Relaxed structures from a DFT study of hexafluoroacetylacetone (enol) adsorbed on bare Si0.5Ge0.5(100), with buckled dimers (p(2×2))

They can include metastable forms and reference structures, such as a clean host or a free molecule. Learned potentials proposed many of the starting structures, and made any amorphous part.

A slab (C5F6Ge28H18O2Si28), relaxed in r2SCAN+rVV10 with the first 32 atoms held:
87
Lattice="11.0667 0 0 0 11.0667 0 0 0 31" pbc="T T F"
H 3.598 0.842 5.015
H 9.121 0.841 5.006
H 4.704 1.916 5.021
H 10.257 1.954 5.036
H 0.807 3.582 5.037
H 6.372 3.599 5.017
H 1.93 4.685 5.029
H 7.483 4.721 5.046
H 9.133 6.326 5.044
H 3.584 6.371 5
H 4.724 7.489 5.036
H 10.237 7.505 5.044
H 0.831 9.102 5.049
H 6.342 9.119 5.042
H 1.928 10.234 5.017
H 7.467 10.225 5.018
Ge 2.767 0 5.959
Ge 8.3 0 5.959
Si 0 2.767 5.959
Ge 5.533 2.767 5.959
Ge 2.767 5.533 5.959
Si 8.3 5.533 5.959
Si 0 8.3 5.959
Si 5.533 8.3 5.959
Si 1.383 1.383 7.343
Ge 6.917 1.383 7.343
Si 4.15 4.15 7.343
Ge 9.683 4.15 7.343
Si 1.383 6.917 7.343
Si 6.917 6.917 7.343
Ge 4.15 9.683 7.343
Ge 9.683 9.683 7.343
Si 2.716 2.817 8.672
Si 0.036 5.528 8.707
Ge 5.545 5.523 8.717
Ge 2.769 8.261 8.736
Si 8.239 8.324 8.692
Si 5.544 11.053 8.718
Ge 0.01 0.031 8.763
Ge 8.345 2.723 8.784
Ge 4.11 1.4 9.983
Ge 9.639 6.923 9.991
Si 1.349 4.133 10.127
Si 6.958 4.158 10.052
Si 1.426 9.688 10.052
Si 9.721 1.371 10.228
Ge 4.187 6.912 10.215
Ge 6.887 9.678 10.192
Ge 5.581 2.758 11.368
Si 8.281 5.541 11.381
Ge 0.004 8.325 11.394
Si 2.807 11.026 11.36
Si 0.014 2.771 11.562
Ge 2.715 5.508 11.584
Si 5.527 8.295 11.663
Ge 8.345 11.059 11.659
Si 1.406 1.265 12.783
Ge 4.163 4.084 12.939
Ge 9.585 4.158 12.905
Si 7.033 6.9 12.889
Si 4.043 9.708 12.888
Ge 6.936 1.517 12.985
Ge 1.416 7.04 13.007
Si 9.642 9.509 12.989
Si 0.654 10.289 13.64
Si 6.267 4.846 13.692
Si 10.367 6.257 13.675
Si 5.06 0.451 13.995
Ge 3.29 2.084 14.018
Ge 8.677 7.827 14.5
Ge 2.39 8.799 14.507
Ge 7.896 3.236 14.569
O 5.328 0.214 15.657
F 1.787 4.212 15.772
C 3.22 2.335 16.032
F 0.862 2.301 16.232
O 4.339 3.191 16.257
C 1.954 3.063 16.452
C 4.341 0.152 16.57
C 3.342 1.031 16.75
F 4.824 8.922 16.843
H 4.665 3.026 17.152
H 2.619 0.8 17.522
C 4.553 10.053 17.511
F 1.965 3.378 17.761
F 3.492 9.83 18.295
F 5.61 10.297 18.311

A slab (C5F6Ge28H18O2Si28), relaxed in r2SCAN+rVV10 with the first 32 atoms held:
87
Lattice="11.0667 0 0 0 11.0667 0 0 0 31" pbc="T T F"
H 3.598 0.842 5.015
H 9.121 0.841 5.006
H 4.704 1.916 5.021
H 10.257 1.954 5.036
H 0.807 3.582 5.037
H 6.372 3.599 5.017
H 1.93 4.685 5.029
H 7.483 4.721 5.046
H 9.133 6.326 5.044
H 3.584 6.371 5
H 4.724 7.489 5.036
H 10.237 7.505 5.044
H 0.831 9.102 5.049
H 6.342 9.119 5.042
H 1.928 10.234 5.017
H 7.467 10.225 5.018
Ge 2.767 0 5.959
Ge 8.3 0 5.959
Si 0 2.767 5.959
Ge 5.533 2.767 5.959
Ge 2.767 5.533 5.959
Si 8.3 5.533 5.959
Si 0 8.3 5.959
Si 5.533 8.3 5.959
Si 1.383 1.383 7.343
Ge 6.917 1.383 7.343
Si 4.15 4.15 7.343
Ge 9.683 4.15 7.343
Si 1.383 6.917 7.343
Si 6.917 6.917 7.343
Ge 4.15 9.683 7.343
Ge 9.683 9.683 7.343
Si 5.533 -0.001 8.723
Si 2.707 2.826 8.678
Si 0.047 5.517 8.702
Ge 5.547 5.518 8.722
Ge 2.767 8.261 8.738
Si 8.247 8.314 8.687
Ge 0.008 0.037 8.758
Ge 8.347 2.723 8.783
Ge 4.094 1.414 10
Ge 9.658 6.912 9.975
Si 1.422 9.697 10.046
Si 6.963 4.15 10.058
Si 9.735 1.389 10.226
Si 1.348 4.136 10.151
Ge 4.171 6.892 10.216
Ge 6.886 9.673 10.166
Ge 5.556 2.783 11.411
Si 8.322 5.514 11.358
Ge 0.029 8.304 11.356
Si 2.769 11.052 11.385
Ge 8.327 0.004 11.613
Si 0.028 2.755 11.598
Ge 2.725 5.497 11.627
Si 5.512 8.31 11.627
Si 6.937 6.81 12.803
Si 1.494 1.345 12.872
Ge 9.593 4.167 12.905
Si 9.729 9.604 12.889
Si 4.027 9.693 12.884
Ge 6.949 1.486 13.023
Ge 4.06 3.986 13.046
Ge 1.395 7.068 12.971
Si 4.833 0.657 13.657
Si 6.192 4.764 13.677
Si 0.72 10.362 13.653
Si 10.587 6.047 14.017
Ge 8.823 7.688 13.996
Ge 3.13 2.194 14.538
Ge 2.389 8.794 14.521
Ge 7.895 3.237 14.558
O 10.837 5.834 15.683
F 7.302 9.845 15.701
C 8.735 7.974 16.005
F 6.373 7.939 16.171
O 9.848 8.837 16.235
C 7.461 8.704 16.397
C 9.843 5.794 16.589
C 8.848 6.681 16.746
F 10.321 3.502 16.904
H 10.158 8.691 17.138
H 8.12 6.469 17.52
C 10.04 4.643 17.551
F 7.452 9.036 17.703
F 8.964 4.43 18.32
F 0.014 4.898 18.367

A slab (C5F6Ge28H18O2Si28), relaxed in r2SCAN+rVV10 with the first 32 atoms held:
87
Lattice="11.0667 0 0 0 11.0667 0 0 0 31" pbc="T T F"
H 3.598 0.842 5.015
H 9.121 0.841 5.006
H 4.704 1.916 5.021
H 10.257 1.954 5.036
H 0.807 3.582 5.037
H 6.372 3.599 5.017
H 1.93 4.685 5.029
H 7.483 4.721 5.046
H 9.133 6.326 5.044
H 3.584 6.371 5
H 4.724 7.489 5.036
H 10.237 7.505 5.044
H 0.831 9.102 5.049
H 6.342 9.119 5.042
H 1.928 10.234 5.017
H 7.467 10.225 5.018
Ge 2.767 0 5.959
Ge 8.3 0 5.959
Si 0 2.767 5.959
Ge 5.533 2.767 5.959
Ge 2.767 5.533 5.959
Si 8.3 5.533 5.959
Si 0 8.3 5.959
Si 5.533 8.3 5.959
Si 1.383 1.383 7.343
Ge 6.917 1.383 7.343
Si 4.15 4.15 7.343
Ge 9.683 4.15 7.343
Si 1.383 6.917 7.343
Si 6.917 6.917 7.343
Ge 4.15 9.683 7.343
Ge 9.683 9.683 7.343
Si 2.714 2.821 8.669
Si 0.04 5.524 8.702
Ge 5.538 5.527 8.723
Ge 2.774 8.256 8.747
Si 8.244 8.318 8.683
Si 5.539 11.055 8.712
Ge 0.014 0.028 8.769
Ge 8.344 2.728 8.788
Ge 4.091 1.386 9.976
Ge 9.636 6.908 9.979
Si 6.94 4.147 10.055
Si 1.362 4.15 10.128
Si 1.421 9.674 10.066
Si 9.734 1.389 10.23
Ge 4.184 6.908 10.245
Ge 6.886 9.673 10.163
Ge 5.494 2.789 11.359
Si 8.24 5.57 11.359
Ge 11.043 8.314 11.395
Si 2.765 11.056 11.385
Si 0.066 2.757 11.564
Ge 2.731 5.481 11.63
Ge 8.359 11.032 11.613
Si 5.551 8.316 11.662
Ge 9.692 4.265 12.818
Si 1.512 1.366 12.873
Ge 6.888 1.427 12.918
Si 7.033 6.908 12.894
Si 4.045 9.718 12.884
Ge 4.123 3.99 12.992
Ge 1.448 7.073 13.017
Si 9.669 9.541 12.983
Si 0.663 10.397 13.623
Si 4.783 0.697 13.689
Si 10.38 6.366 13.696
Ge 7.747 3.416 14.023
Si 5.999 5.084 13.998
Ge 8.663 7.889 14.504
Ge 2.376 8.866 14.505
Ge 3.122 2.269 14.552
O 5.732 5.316 15.659
F 9.195 1.252 15.784
C 7.799 3.158 16.038
O 6.662 2.323 16.25
F 10.156 3.143 16.253
C 9.047 2.404 16.465
C 6.717 5.359 16.575
C 7.7 4.463 16.757
F 6.245 7.657 16.858
H 6.32 2.501 17.136
H 8.425 4.678 17.532
C 6.523 6.525 17.521
F 9.021 2.087 17.774
F 5.479 6.285 18.339
F 7.597 6.745 18.288

A slab (C5F6Ge28H18O2Si28), relaxed in r2SCAN+rVV10 with the first 32 atoms held:
87
Lattice="11.0667 0 0 0 11.0667 0 0 0 31" pbc="T T F"
H 3.598 0.842 5.015
H 9.121 0.841 5.006
H 4.704 1.916 5.021
H 10.257 1.954 5.036
H 0.807 3.582 5.037
H 6.372 3.599 5.017
H 1.93 4.685 5.029
H 7.483 4.721 5.046
H 9.133 6.326 5.044
H 3.584 6.371 5
H 4.724 7.489 5.036
H 10.237 7.505 5.044
H 0.831 9.102 5.049
H 6.342 9.119 5.042
H 1.928 10.234 5.017
H 7.467 10.225 5.018
Ge 2.767 0 5.959
Ge 8.3 0 5.959
Si 0 2.767 5.959
Ge 5.533 2.767 5.959
Ge 2.767 5.533 5.959
Si 8.3 5.533 5.959
Si 0 8.3 5.959
Si 5.533 8.3 5.959
Si 1.383 1.383 7.343
Ge 6.917 1.383 7.343
Si 4.15 4.15 7.343
Ge 9.683 4.15 7.343
Si 1.383 6.917 7.343
Si 6.917 6.917 7.343
Ge 4.15 9.683 7.343
Ge 9.683 9.683 7.343
Si 2.712 2.822 8.667
Si 0.043 5.517 8.697
Ge 5.548 5.513 8.73
Ge 2.76 8.271 8.74
Si 8.256 8.314 8.685
Si 5.542 11.06 8.714
Ge 11.064 0.041 8.766
Ge 8.351 2.718 8.793
Ge 4.099 1.404 9.977
Ge 9.653 6.897 9.98
Si 1.344 4.13 10.127
Si 6.957 4.133 10.073
Si 1.398 9.688 10.054
Ge 4.177 6.915 10.213
Ge 6.915 9.695 10.158
Si 9.731 1.388 10.26
Si 2.725 0.035 11.344
Ge 5.534 2.763 11.417
Si 8.277 5.543 11.376
Ge 11.018 8.335 11.376
Si 0.05 2.772 11.607
Ge 2.742 5.47 11.583
Si 5.572 8.303 11.601
Ge 8.349 11.043 11.669
Si 4.144 9.811 12.752
Si 1.511 1.361 12.882
Ge 9.588 4.176 12.91
Ge 1.333 6.94 12.949
Si 7.043 6.925 12.868
Ge 6.981 1.516 13.049
Ge 4.09 4.02 13.027
Si 9.698 9.525 12.974
Si 6.194 4.894 13.63
Si 4.845 0.76 13.694
Si 10.265 6.298 13.715
Ge 2.237 8.967 13.947
Si 0.467 10.616 13.98
Ge 8.631 7.913 14.521
Ge 3.116 2.276 14.555
Ge 7.853 3.329 14.554
O 2.7 8.787 15.743
F 9.253 0.496 15.886
C 0.368 10.643 15.936
F 10.91 1.88 16.129
O 10.869 9.362 16.234
F 5.04 10.22 16.247
C 10.47 0.642 16.436
C 2.708 9.925 16.445
C 1.717 10.83 16.552
H 1.901 0.655 17.137
H 0.075 9.116 17.128
C 4.028 10.129 17.153
F 10.31 0.593 17.771
F 4.062 0.175 17.892
F 4.322 9.092 17.948

The free adsorbate (C5F6H2O2), relaxed in r2SCAN+rVV10:
15
C5F6H2O2
O 2.031 -0.249 -0.164
C 0.976 -0.813 0.148
C -0.304 -0.187 0.115
C -0.346 1.116 -0.294
O 0.699 1.809 -0.647
C -1.637 1.912 -0.382
F -2.69 1.175 -0.014
F -1.837 2.335 -1.635
F -1.576 2.984 0.415
C 1.075 -2.293 0.564
F -0.047 -2.723 1.161
F 1.279 -3.049 -0.524
F 2.093 -2.48 1.402
H -1.201 -0.709 0.4
H 1.485 1.171 -0.545
